Relaxed structures from a DFT study of these cases:
- Nb (Im-3m)
- pseudomorphic Nb on bare TaC(100)

They can include metastable forms and reference structures, such as a clean host or a free molecule. Learned potentials proposed many of the starting structures, and made any amorphous part.

Whole layers (C8NbTa8, net moment 0.3 μB), relaxed in r2SCAN+rVV10 with the first 4 atoms held:
17
Lattice="2.6203 -1.7468 0 1.7468 2.6203 0 0 0 37.6" pbc="T T F"
Ta 0 0 2
C 2.184 0.437 2
C 0 0 4.227
Ta 2.184 0.437 4.227
Ta 0 0 6.443
C 2.184 0.437 6.455
C 0 0 8.655
Ta 2.184 0.437 8.702
Ta 0 0 10.888
C 2.184 0.437 10.906
C 0 0 13.13
Ta 2.184 0.437 13.098
Ta 0 0 15.347
C 2.184 0.437 15.351
Ta 2.184 0.437 17.529
C 0 0 17.668
Nb 2.184 0.437 20.298

Whole layers (C8NbTa8), relaxed in r2SCAN+rVV10 with the first 4 atoms held:
17
Lattice="2.6203 -1.7468 0 1.7468 2.6203 0 0 0 37.6" pbc="T T F"
Ta 0 0 2
C 2.184 0.437 2
C 0 0 4.227
Ta 2.184 0.437 4.227
Ta 0 0 6.437
C 2.184 0.437 6.457
C 0 0 8.649
Ta 2.184 0.436 8.709
Ta 0.001 0 10.887
C 2.184 0.436 10.903
C 0.001 -0.001 13.13
Ta 2.184 0.436 13.089
C 2.185 0.436 15.342
Ta 0.001 -0.001 15.374
Ta 2.185 0.436 17.511
C 0.001 -0.001 17.576
Nb 0.001 -0.001 19.646

Whole layers (C8NbTa8), relaxed in PBEsol with the first 4 atoms held:
17
Lattice="2.6203 -1.7468 0 1.7468 2.6203 0 0 0 37.6" pbc="T T F"
Ta 0 0 2
C 2.184 0.437 2
C 0 0 4.227
Ta 2.184 0.437 4.227
Ta 0 0 6.428
C 2.184 0.437 6.444
C 0 0 8.631
Ta 2.184 0.437 8.681
Ta 0 0 10.859
C 2.184 0.437 10.872
C 0 0 13.089
Ta 2.184 0.437 13.057
Ta 0 0 15.32
C 2.184 0.437 15.294
C 0 0 17.519
Ta 2.184 0.437 17.451
Nb 0 0 19.569

Whole layers (C8NbTa8), relaxed in rev-vdW-DF2 with the first 4 atoms held:
17
Lattice="2.6203 -1.7468 0 1.7468 2.6203 0 0 0 37.6" pbc="T T F"
Ta 0 0 2
C 2.184 0.437 2
C 0 0 4.227
Ta 2.184 0.437 4.227
Ta 0 0 6.444
C 2.184 0.437 6.464
C 0 0 8.663
Ta 2.184 0.437 8.719
Ta 0 0 10.909
C 2.184 0.437 10.922
Ta 2.184 0.437 13.118
C 0 0 13.156
Ta 0 0 15.403
C 2.184 0.437 15.375
C 0 0 17.617
Ta 2.184 0.437 17.55
Nb 0 0 19.689

Whole layers (C8NbTa8), relaxed in RPBE with the first 4 atoms held:
17
Lattice="2.6203 -1.7468 0 1.7468 2.6203 0 0 0 37.6" pbc="T T F"
Ta 0 0 2
C 2.184 0.437 2
C 0 0 4.227
Ta 2.184 0.437 4.227
Ta 0 0 6.465
C 2.184 0.437 6.49
C 0 0 8.707
Ta 2.184 0.437 8.769
Ta 0 0 10.974
C 2.184 0.437 10.99
C 0 0 13.245
Ta 2.184 0.437 13.203
Ta 0 0 15.517
C 2.184 0.437 15.484
Ta 2.184 0.437 17.677
C 0 0 17.753
Nb 0 0 19.838

Whole layers (C8Nb2Ta8), relaxed in r2SCAN+rVV10 with the first 4 atoms held:
18
Lattice="2.6203 -1.7468 0 1.7468 2.6203 0 0 0 37.6" pbc="T T F"
Ta 0 0 2
C 2.184 0.437 2
C 0 0 4.227
Ta 2.184 0.437 4.227
Ta 0 0 6.442
C 2.184 0.437 6.458
C 0 0 8.65
Ta 2.184 0.437 8.715
Ta 0 0 10.883
C 2.184 0.437 10.914
C 0 0 13.133
Ta 2.184 0.437 13.1
Ta 0 0 15.397
C 2.184 0.437 15.352
Ta 2.184 0.437 17.539
C 0 0 17.559
Nb 0 0 19.722
Nb 2.184 0.437 21.328

Whole layers (C8Nb2Ta8), relaxed in r2SCAN+rVV10 with the first 4 atoms held:
18
Lattice="2.6203 -1.7468 0 1.7468 2.6203 0 0 0 37.6" pbc="T T F"
Ta 0 0 2
C 2.184 0.437 2
C 0 0 4.227
Ta 2.184 0.437 4.227
Ta 2.619 -1.746 6.465
C 2.183 0.437 6.452
C 2.619 -1.746 8.662
Ta 2.182 0.438 8.707
Ta 2.618 -1.745 10.876
C 2.182 0.438 10.931
C 2.618 -1.745 13.136
Ta 2.18 0.439 13.151
C 2.181 0.438 15.337
Ta 2.618 -1.745 15.373
Ta 2.184 0.436 17.452
C 2.62 -1.747 17.857
Nb 3.46 -0.414 19.86
Nb 1.009 -0.673 21.667

Whole layers (C8Nb2Ta8), relaxed in r2SCAN+rVV10 with the first 4 atoms held:
18
Lattice="2.6203 -1.7468 0 1.7468 2.6203 0 0 0 37.6" pbc="T T F"
Ta 0 0 2
C 2.184 0.437 2
C 0 0 4.227
Ta 2.184 0.437 4.227
Ta 1.747 2.62 6.443
C 2.184 0.436 6.457
C 0.001 -0.001 8.649
Ta 2.184 0.436 8.714
Ta 0.002 -0.001 10.883
C 2.184 0.436 10.913
Ta 2.185 0.435 13.098
C 1.746 2.618 13.133
C 2.183 0.434 15.351
Ta 1.747 2.618 15.388
Ta 2.187 0.435 17.525
C 0.011 -0.001 17.564
Nb 0.113 0.018 19.747
Nb 2.655 0.525 21.501

Whole layers (C8Nb2Ta8), relaxed in r2SCAN+rVV10 with the first 4 atoms held:
18
Lattice="2.6203 -1.7468 0 1.7468 2.6203 0 0 0 37.6" pbc="T T F"
Ta 0 0 2
C 2.184 0.437 2
C 0 0 4.227
Ta 2.184 0.437 4.227
Ta 0 0 6.443
C 2.184 0.436 6.457
C 1.747 2.619 8.649
Ta 2.184 0.436 8.714
C 2.184 0.436 10.913
Ta 1.748 2.618 10.883
C 0.001 0.001 13.134
Ta 2.184 0.435 13.098
Ta 0.001 0 15.389
C 2.184 0.437 15.352
Ta 2.185 0.433 17.526
C 1.75 2.61 17.564
Nb 1.771 2.506 19.748
Nb 2.28 -0.037 21.502

Whole layers (C8Nb2Ta8), relaxed in PBEsol with the first 4 atoms held:
18
Lattice="2.6203 -1.7468 0 1.7468 2.6203 0 0 0 37.6" pbc="T T F"
Ta 0 0 2
C 2.184 0.437 2
C 0 0 4.227
Ta 2.184 0.437 4.227
Ta 0 0 6.432
C 2.183 0.437 6.444
C 4.367 0.873 8.632
Ta 2.183 0.437 8.685
C 2.183 0.437 10.881
Ta 4.366 0.873 10.854
Ta 2.183 0.437 13.065
C 4.366 0.873 13.091
C 2.182 0.437 15.301
Ta 4.366 0.873 15.334
Ta 2.182 0.437 17.47
C 4.366 0.873 17.504
Nb 4.364 0.873 19.648
Nb 2.177 0.435 21.223

Whole layers (C8Nb2Ta8), relaxed in rev-vdW-DF2 with the first 4 atoms held:
18
Lattice="2.6203 -1.7468 0 1.7468 2.6203 0 0 0 37.6" pbc="T T F"
Ta 0 0 2
C 2.184 0.437 2
C 0 0 4.227
Ta 2.184 0.437 4.227
Ta 0 0 6.449
C 2.184 0.437 6.464
C 0.001 0 8.664
Ta 2.184 0.437 8.723
Ta 0.002 0 10.904
C 2.185 0.437 10.932
Ta 2.185 0.437 13.129
C 0 0 13.159
Ta 0 0 15.416
C 2.184 0.436 15.383
C 0.009 0.002 17.611
Ta 2.188 0.437 17.556
Nb 0.106 0.021 19.792
Nb 2.638 0.528 21.549

Whole layers (C8Nb2Ta8), relaxed in RPBE with the first 4 atoms held:
18
Lattice="2.6203 -1.7468 0 1.7468 2.6203 0 0 0 37.6" pbc="T T F"
Ta 0 0 2
C 2.184 0.437 2
C 0 0 4.227
Ta 2.184 0.437 4.227
Ta 0 0 6.471
C 2.184 0.437 6.49
C 0 0 8.708
Ta 2.184 0.437 8.774
Ta 0.002 0 10.97
C 2.184 0.437 11.001
C 0 0 13.248
Ta 2.184 0.437 13.216
C 2.182 0.436 15.492
Ta 4.366 0.873 15.528
Ta 2.186 0.437 17.678
C 0.006 0.001 17.756
Nb 0.09 0.018 19.961
Nb 2.658 0.532 21.777

Whole layers (C8Nb2Ta8), relaxed in r2SCAN+rVV10 with the first 4 atoms held:
18
Lattice="2.6203 -1.7468 0 1.7468 2.6203 0 0 0 37.6" pbc="T T F"
Ta 0 0 2
C 2.184 0.437 2
C 0 0 4.227
Ta 2.184 0.437 4.227
Ta 0 0 6.443
C 2.183 0.436 6.457
C 1.746 2.619 8.65
Ta 2.183 0.435 8.714
C 2.183 0.435 10.914
Ta 1.746 2.618 10.883
C 0 0 13.133
Ta 2.183 0.435 13.099
C 2.183 0.435 15.352
Ta 1.747 2.619 15.392
Ta 2.181 0.432 17.53
C 1.74 2.609 17.563
Nb 1.681 2.52 19.739
Nb 1.944 0.076 21.476

Whole layers (C8Nb3Ta8), relaxed in r2SCAN+rVV10 with the first 4 atoms held:
19
Lattice="2.6203 -1.7468 0 1.7468 2.6203 0 0 0 37.6" pbc="T T F"
Ta 0 0 2
C 2.184 0.437 2
C 0 0 4.227
Ta 2.184 0.437 4.227
Ta 0.001 0 6.442
C 2.185 0.437 6.458
C 0.002 0 8.65
Ta 2.186 0.437 8.715
Ta 0.003 0.001 10.884
C 2.187 0.437 10.913
C 0.004 0.001 13.134
Ta 2.188 0.438 13.099
C 2.188 0.438 15.35
Ta 0.005 0.001 15.393
Ta 2.189 0.438 17.537
C 0.005 0.001 17.57
Nb 0.006 0.001 19.74
Nb 2.19 0.438 21.391
Nb 0.007 0.002 22.935

Whole layers (C8Nb3Ta8), relaxed in PBEsol with the first 4 atoms held:
19
Lattice="2.6203 -1.7468 0 1.7468 2.6203 0 0 0 37.6" pbc="T T F"
Ta 0 0 2
C 2.184 0.437 2
C 0 0 4.227
Ta 2.184 0.437 4.227
Ta 0 0 6.433
C 2.184 0.437 6.443
C 0 0 8.632
Ta 2.184 0.436 8.685
Ta 0 0 10.855
C 2.184 0.436 10.88
C 0 -0.001 13.091
Ta 2.184 0.436 13.065
Ta 0 -0.001 15.331
C 2.184 0.436 15.299
C 0 -0.001 17.514
Ta 2.184 0.436 17.467
Nb 1.747 2.619 19.669
Nb 2.184 0.436 21.302
Nb 1.747 2.619 22.82

Whole layers (C8Nb3Ta8), relaxed in rev-vdW-DF2 with the first 4 atoms held:
19
Lattice="2.6203 -1.7468 0 1.7468 2.6203 0 0 0 37.6" pbc="T T F"
Ta 0 0 2
C 2.184 0.437 2
C 0 0 4.227
Ta 2.184 0.437 4.227
Ta 0 0 6.45
C 2.184 0.437 6.464
C 0 0 8.665
Ta 2.184 0.437 8.724
Ta 0 0 10.905
C 2.184 0.437 10.933
Ta 2.184 0.437 13.129
C 0 0 13.159
Ta 0 0 15.419
C 2.184 0.437 15.382
C 0 0 17.615
Ta 2.184 0.437 17.568
Nb 0 0 19.787
Nb 2.184 0.437 21.447
Nb 0 0 22.998

Whole layers (C8Nb3Ta8), relaxed in RPBE with the first 4 atoms held:
19
Lattice="2.6203 -1.7468 0 1.7468 2.6203 0 0 0 37.6" pbc="T T F"
Ta 0 0 2
C 2.184 0.437 2
C 0 0 4.227
Ta 2.184 0.437 4.227
Ta 0 0 6.471
C 2.184 0.437 6.491
C 0 0 8.708
Ta 2.184 0.437 8.775
Ta 0 0 10.97
C 2.184 0.437 11.002
C 0 0 13.248
Ta 2.184 0.437 13.217
Ta 0 0 15.535
C 2.184 0.437 15.49
Ta 2.184 0.437 17.69
C 0 0 17.758
Nb 0 0 19.944
Nb 2.184 0.437 21.654
Nb 0 0 23.247
